Relaxed structures from a DFT study of the aqueous cleavage of the Si-H bond of Si(NH2)3-H (a cluster model of hydrogen-rich nitride or polysilazane) by OH⁻; 3 further explicit waters

They can include metastable forms and fragments. Learned potentials proposed many of the starting structures.

The reactants' complex (14 H, 3 N, 4 O and 1 Si atoms, charge -1, singlet), relaxed in B3LYP-D4 in a continuum of water:
22
pbc="F F F"
N -1.183 -1.232 -2.561
Si -1.652 -0.53 -1.062
N -1.096 -1.654 0.129
N -1.038 1.006 -0.556
H -3.121 -0.322 -1.162
O -0.59 1.081 2.329
O 1.962 0.531 1.848
O 1.81 -1.645 0.333
O 2.006 1.869 -0.372
H -0.219 -1.532 -2.701
H -1.565 -0.856 -3.427
H -1.23 -1.404 1.109
H -1.33 -2.637 -0.006
H -0.029 1.185 -0.609
H -1.535 1.824 -0.909
H -0.894 1.089 1.394
H 1.828 2.796 -0.162
H 2.683 0.686 2.474
H 1.933 -0.85 0.937
H 0.835 -1.684 0.203
H 0.393 0.885 2.24
H 2.031 1.391 0.531

The products' complex (14 H, 3 N, 4 O and 1 Si atoms, charge -1, singlet), relaxed in B3LYP-D4 in a continuum of water:
22
pbc="F F F"
N 1.253 -2.387 -0.66
Si 0.102 -1.219 -0.088
N -1.266 -2.182 0.361
N 0.481 -0.422 1.436
H 1.33 3.159 0.645
O -1.773 1.215 1.912
O 2.076 1.103 -2.126
O -0.061 -0.078 -1.204
O -1.843 1.767 -0.855
H 1.551 -3.131 -0.031
H 2.056 -2.043 -1.184
H -0.977 0.62 1.833
H -2.033 -1.737 0.86
H 1.221 0.28 1.383
H 0.689 -1.037 2.224
H 1.06 2.487 0.413
H -1.634 -2.849 -0.315
H 1.25 0.644 -1.757
H 2.241 1.833 -1.513
H -1.923 1.489 0.98
H -1.154 1.027 -1.01
H -2.645 1.464 -1.305

An intermediate (14 H, 3 N, 4 O and 1 Si atoms, charge -1, singlet), relaxed in B3LYP-D4 in a continuum of water:
22
pbc="F F F"
N 1.111 -0.466 0.227
Si -0.589 0.161 1.347
N -0.192 -1.167 2.396
N 0.242 1.722 1.395
H -1.769 0.613 2.207
O -1.513 -0.089 -0.03
O 0.206 2.53 -1.396
O -0.391 0.113 -2.42
O 0.335 -2.373 -2.163
H 0.95 -1.355 -0.258
H 1.35 0.207 -0.506
H 0.471 -1.911 2.195
H 0.164 2.341 -0.427
H -0.131 2.379 2.08
H -1.084 -0.04 -0.94
H 0.023 -1.411 -2.304
H -0.852 -1.438 3.12
H -0.014 1.651 -1.824
H 1.945 -0.581 0.808
H -1.074 0.207 -3.1
H 1.261 1.749 1.445
H -0.45 -2.844 -1.85

An intermediate (14 H, 3 N, 4 O and 1 Si atoms, charge -1, singlet), relaxed in B3LYP-D4 in a continuum of water:
22
pbc="F F F"
N 0.542 1.553 -0.006
Si -0.92 0.643 -0.488
N -2.098 1.254 -1.641
N -1.174 -0.979 0.245
H -1.718 1.275 0.705
O 0.345 -1.708 2.399
O 2.351 -1.314 -0.994
O 0.081 -0.087 -1.825
O 2.305 0.054 1.518
H 1.195 1.777 -0.759
H 0.343 2.408 0.511
H -2.782 1.944 -1.345
H -1.89 1.34 -2.634
H -1.058 -1.783 -0.374
H -2.084 -1.065 0.7
H -0.148 -1.415 3.179
H 2.469 -0.919 -0.104
H -0.217 -1.41 1.607
H 1.514 -0.886 -1.32
H -0.422 -0.724 -2.352
H 1.656 0.632 1.011
H 1.711 -0.59 1.967

An intermediate (14 H, 3 N, 4 O and 1 Si atoms, charge -1, singlet), relaxed in B3LYP-D4 in a continuum of water:
22
pbc="F F F"
N -0.088 1.146 0.765
Si 0.434 -0.504 0.612
N -0.746 -1.419 1.494
N 0.408 -0.85 -1.08
H 3.692 0.544 0.274
O -3.275 -0.851 0.255
O -2.306 1.557 -0.899
O 1.952 -0.803 1.142
O 2.453 1.06 -1.907
H 0.596 1.848 0.477
H -0.448 1.419 1.681
H -0.855 -1.186 2.483
H -0.66 -2.434 1.42
H 0.861 -1.71 -1.389
H 1.695 0.444 -1.772
H 2.735 -0.207 0.756
H -2.425 -1.081 0.709
H -2 1.437 -1.811
H -1.485 1.446 -0.339
H -3.057 -0.018 -0.216
H -0.479 -0.743 -1.573
H 2.999 0.904 -1.083
